Relaxed structures: C2/m Ni3Sn4(001) on P-6m2 WC(10-10)

1 cell of Ni3Sn4(001) on 3 of WC(10-10), with [010] along [1-213]; the film is strained by +1.6% and −0.9% in the plane and −0.1% along its normal. The learned potential PET-MAD placed the film on the substrate, for up to three pairs of terminations. DFT then relaxed up to 6 Å on each side of the interface, with the rest of the substrate held and the rest of the film rigid, and the same atoms of each slab alone.

The interface (15 C, 9 Ni, 12 Sn and 15 W atoms), relaxed in r2SCAN+rVV10:
51
Lattice="2.8329 2.9049 0 -5.6658 2.9049 0 0 0 40.32" pbc="T T F"
W -2.835 2.904 7.358
W -0.002 2.904 7.358
W 2.83 2.904 7.358
C -1.42 1.452 8.084
C 1.413 1.452 8.084
C -1.42 4.357 8.084
W -0.001 1.452 9.789
W -2.834 4.357 9.789
W -0.001 4.357 9.789
C -4.254 2.905 10.645
C -1.421 2.905 10.645
C 1.411 2.905 10.645
W 0 0 12.319
W -2.833 2.905 12.319
W 0 2.905 12.319
C -1.416 1.452 13.157
C 1.416 1.452 13.157
C -1.416 4.357 13.157
W -2.835 1.461 14.83
W -0.002 1.453 14.834
W -2.836 4.358 14.834
C -4.253 2.908 15.677
C -1.422 2.909 15.663
C 1.418 2.905 15.675
W -2.843 2.914 17.348
W -0.014 2.89 17.326
W 2.826 2.904 17.374
C -1.398 1.456 18.075
C 1.356 1.451 18.14
C -1.383 4.378 18.07
Ni -0.111 1.495 19.661
Sn -0.028 4.178 19.966
Sn -3.247 4.714 20.315
Ni -1.741 3.006 21.476
Sn -0.03 1.311 22.311
Sn -3.452 1.907 23.052
Ni -3.226 4.577 23.104
Ni -4.907 3.38 24.744
Sn 0.961 3.155 24.853
Sn -2.395 3.742 25.483
Ni -0.772 2.065 26.428
Sn -4.812 3.298 27.37
Sn 0.33 3.882 27.999
Ni -2.3 3.659 28.108
Ni -3.99 2.474 29.743
Sn 1.908 2.212 29.908
Sn -1.469 2.818 30.423
Ni 0.179 1.095 31.454
Sn -3.898 2.318 32.498
Ni -1.352 2.642 32.864
Sn 1.187 2.98 32.956

The strained slab of C2/m Ni3Sn4(001) alone (9 Ni and 12 Sn atoms), relaxed in r2SCAN+rVV10:
21
Lattice="2.8329 2.9049 0 -5.6658 2.9049 0 0 0 26.88" pbc="T T F"
Sn 0.021 4.119 6.917
Ni -0.275 1.551 6.995
Sn -3.388 4.767 7.373
Ni -1.789 3.078 8.421
Sn -0.142 1.367 9.43
Sn -3.52 1.962 9.954
Ni -3.283 4.605 10.098
Ni -4.982 3.426 11.755
Sn 0.886 3.201 11.864
Sn -2.47 3.788 12.494
Ni -0.847 2.111 13.439
Sn -4.887 3.344 14.381
Sn 0.255 3.928 15.01
Ni -2.374 3.705 15.119
Ni -4.064 2.52 16.753
Sn 1.834 2.258 16.919
Sn -1.544 2.864 17.434
Ni 0.104 1.141 18.465
Sn -3.973 2.364 19.508
Ni -1.426 2.688 19.875
Sn 1.113 3.026 19.966
